Relaxed structures: I4/mmm Ca4Sb2O(001) on P42/mnm SnO2(100)

3 cells of Ca4Sb2O(001) on 4 of SnO2(100), with [1-10] along [001]; the film is strained by −3.1% and −4.2% in the plane and +2.1% along its normal. The learned potential PET-MAD placed the film on the substrate, for up to three pairs of terminations. DFT then relaxed up to 6 Å on each side of the interface, with the rest of the substrate held and the rest of the film rigid, and the same atoms of each slab alone.

The interface (36 Ca, 73 O, 18 Sb and 32 Sn atoms), relaxed in r2SCAN+rVV10:
159
Lattice="-6.4097 0 0 -3.2048 -9.5039 0 0 0 57.6" pbc="T T F"
O -6.411 -7.779 7.132
O -3.206 -7.779 7.132
O -6.411 -3.027 7.132
O -3.206 -3.027 7.132
Sn -8.013 -7.183 8.167
Sn -4.808 -7.183 8.167
Sn -4.808 -2.431 8.167
Sn -1.603 -2.431 8.167
O -6.41 -6.079 9.026
O -3.205 -6.079 9.026
O -6.41 -1.327 9.026
O -3.205 -1.327 9.026
O -8.013 -8.531 9.684
O -4.809 -8.531 9.684
O -4.809 -3.779 9.684
O -1.604 -3.779 9.684
Sn -6.411 -9.499 10.568
Sn -3.206 -9.499 10.568
Sn -6.411 -4.747 10.568
Sn -3.206 -4.747 10.568
O -8.013 -5.681 11.476
O -4.809 -5.681 11.476
O -4.809 -0.93 11.476
O -1.604 -0.93 11.476
O -6.41 -8.053 12.027
O -3.205 -8.053 12.027
O -6.41 -3.301 12.027
O -3.205 -3.301 12.027
Sn -8.012 -7.128 12.94
Sn -4.807 -7.128 12.94
Sn -4.807 -2.376 12.94
Sn -1.602 -2.376 12.94
O -6.41 -6.204 13.864
O -3.205 -6.204 13.864
O -6.41 -1.452 13.864
O -3.205 -1.452 13.864
O -8.012 -8.58 14.393
O -4.807 -8.58 14.393
O -4.807 -3.828 14.393
O -1.602 -3.828 14.393
Sn -6.41 -4.752 15.316
Sn -3.205 -4.752 15.316
Sn -3.205 0 15.316
Sn 0 0 15.316
O -8.012 -5.676 16.24
O -4.807 -5.676 16.24
O -4.807 -0.923 16.24
O -1.602 -0.923 16.24
O -6.41 -8.052 16.769
O -3.205 -8.052 16.769
O -6.41 -3.3 16.769
O -3.205 -3.3 16.769
Sn -8.012 -7.128 17.692
Sn -4.807 -7.128 17.692
Sn -4.807 -2.376 17.692
Sn -1.602 -2.376 17.692
O -6.41 -6.204 18.616
O -3.205 -6.204 18.616
O -6.41 -1.452 18.616
O -3.205 -1.452 18.616
O -8.012 -8.58 19.145
O -4.807 -8.58 19.145
O -4.807 -3.828 19.145
O -1.602 -3.828 19.145
Sn -6.41 -4.752 20.068
Sn -3.205 -4.752 20.068
Sn -3.205 0 20.068
Sn 0 0 20.068
O -4.807 -5.677 21.027
O -4.807 -0.907 21
O -1.602 -0.893 21.001
O -8.012 -5.66 21.056
O -6.426 -3.286 21.501
O -3.188 -3.286 21.501
O -6.426 -8.076 21.589
O -3.188 -8.077 21.589
Sn -4.807 -2.374 22.394
Sn -1.602 -2.362 22.398
Sn -8.012 -7.132 22.507
Sn -4.807 -7.148 22.47
O -6.419 -1.45 23.356
O -3.195 -1.45 23.356
O -6.394 -6.222 23.477
O -3.22 -6.223 23.477
O -4.806 -3.861 23.747
O -4.807 -8.551 23.991
O -1.603 -3.662 24.013
O -8.011 -8.479 24.138
Sn -6.407 -4.705 24.814
Sn -3.206 -4.707 24.815
Sn -6.395 -0.113 24.861
Sn -3.217 -0.113 24.861
O -4.806 -1.101 25.744
O -8.011 -5.444 25.877
O -4.806 -4.638 26.124
O -1.601 -0.505 26.074
Ca -4.803 -2.693 27.567
Ca -8.005 -6.036 28.055
Ca -4.798 -9.305 28.252
Sb -1.592 -2.931 28.812
Sb -8.005 -9.183 28.864
Sb -4.795 -6.115 28.895
Ca -6.404 -7.653 31.22
Ca -3.19 -7.653 31.219
Ca -6.392 -4.487 31.17
Ca -3.2 -4.486 31.174
Ca -6.39 -1.344 31.182
Ca -3.205 -1.343 31.177
O -4.797 -9.262 31.401
O -8.001 -6.062 31.509
O -4.797 -2.91 31.56
Sb -8.001 -9.244 33.495
Sb -4.796 -6.076 33.495
Sb -1.591 -2.908 33.495
Ca -4.797 -9.246 33.961
Ca -8.002 -6.078 33.961
Ca -4.797 -2.91 33.961
Ca -8.002 -9.244 36.686
Ca -4.798 -6.076 36.686
Ca -1.593 -2.908 36.686
Sb -4.798 -9.244 37.155
Sb -8.003 -6.076 37.155
Sb -4.798 -2.908 37.155
O -8.002 -9.243 39.472
Ca -6.399 -7.66 39.471
Ca -3.195 -7.661 39.472
O -4.797 -6.075 39.472
Ca -6.4 -4.493 39.472
Ca -3.194 -4.492 39.471
O -1.592 -2.907 39.472
Ca -6.399 -1.324 39.471
Ca -3.195 -1.325 39.472
Sb -4.796 -9.244 41.789
Sb -8.001 -6.076 41.789
Sb -4.796 -2.908 41.789
Ca -8.002 -9.246 42.255
Ca -4.797 -6.078 42.255
Ca -1.592 -2.91 42.255
Ca -4.798 -9.244 44.98
Ca -8.002 -6.076 44.98
Ca -4.798 -2.908 44.98
Sb -8.003 -9.244 45.449
Sb -4.798 -6.076 45.449
Sb -1.593 -2.908 45.449
Ca -6.399 -7.661 47.785
Ca -3.194 -7.662 47.784
Ca -6.399 -4.493 47.784
Ca -3.194 -4.493 47.785
Ca -6.399 -1.325 47.785
Ca -3.194 -1.326 47.784
O -4.797 -9.245 47.865
O -8.002 -6.077 47.865
O -4.797 -2.909 47.865
Sb -8.003 -9.244 50.126
Sb -4.798 -6.076 50.126
Sb -1.593 -2.908 50.126
Ca -4.797 -9.246 50.405
Ca -8.002 -6.078 50.405
Ca -4.797 -2.91 50.405

The strained slab of I4/mmm Ca4Sb2O(001) alone (36 Ca, 9 O and 18 Sb atoms), relaxed in r2SCAN+rVV10:
63
Lattice="-6.4097 0 0 -3.2048 -9.5039 0 0 0 35.84" pbc="T T F"
Ca -4.795 -9.234 6.987
Ca -8 -6.069 6.989
Ca -4.794 -2.901 6.988
Sb -8 -9.235 7.267
Sb -4.796 -6.067 7.267
Sb -1.59 -2.899 7.267
O -4.794 -9.236 9.531
O -7.999 -6.068 9.532
O -4.794 -2.9 9.529
Ca -6.397 -7.652 9.608
Ca -3.191 -7.653 9.609
Ca -6.395 -4.484 9.608
Ca -3.192 -4.485 9.609
Ca -6.397 -1.316 9.608
Ca -3.19 -1.316 9.607
Sb -8 -9.234 11.943
Sb -4.795 -6.066 11.943
Sb -1.591 -2.898 11.943
Ca -4.796 -9.236 12.409
Ca -8.001 -6.068 12.409
Ca -4.796 -2.9 12.409
Ca -8.002 -9.234 15.134
Ca -4.797 -6.066 15.134
Ca -1.592 -2.898 15.134
Sb -4.797 -9.234 15.603
Sb -8.002 -6.066 15.603
Sb -4.797 -2.898 15.603
O -8.001 -9.233 17.921
Ca -3.194 -7.65 17.92
Ca -6.398 -7.65 17.919
O -4.796 -6.065 17.921
Ca -6.399 -4.482 17.92
Ca -3.193 -4.482 17.919
O -1.591 -2.897 17.921
Ca -6.398 -1.314 17.919
Ca -3.194 -1.315 17.92
Sb -4.795 -9.234 20.237
Sb -8 -6.066 20.237
Sb -4.795 -2.898 20.237
Ca -8.001 -9.236 20.703
Ca -4.796 -6.068 20.703
Ca -1.591 -2.9 20.703
Ca -4.797 -9.234 23.428
Ca -8.002 -6.066 23.428
Ca -4.797 -2.898 23.428
Sb -8.002 -9.234 23.898
Sb -4.797 -6.066 23.898
Sb -1.592 -2.898 23.898
Ca -6.398 -7.651 26.233
Ca -3.193 -7.651 26.232
Ca -6.398 -4.483 26.232
Ca -3.193 -4.483 26.233
Ca -6.398 -1.315 26.233
Ca -3.193 -1.315 26.232
O -4.796 -9.235 26.313
O -8.001 -6.067 26.313
O -4.796 -2.899 26.313
Sb -8.002 -9.234 28.574
Sb -4.797 -6.066 28.574
Sb -1.592 -2.898 28.574
Ca -4.796 -9.235 28.853
Ca -8.001 -6.067 28.853
Ca -4.796 -2.899 28.853
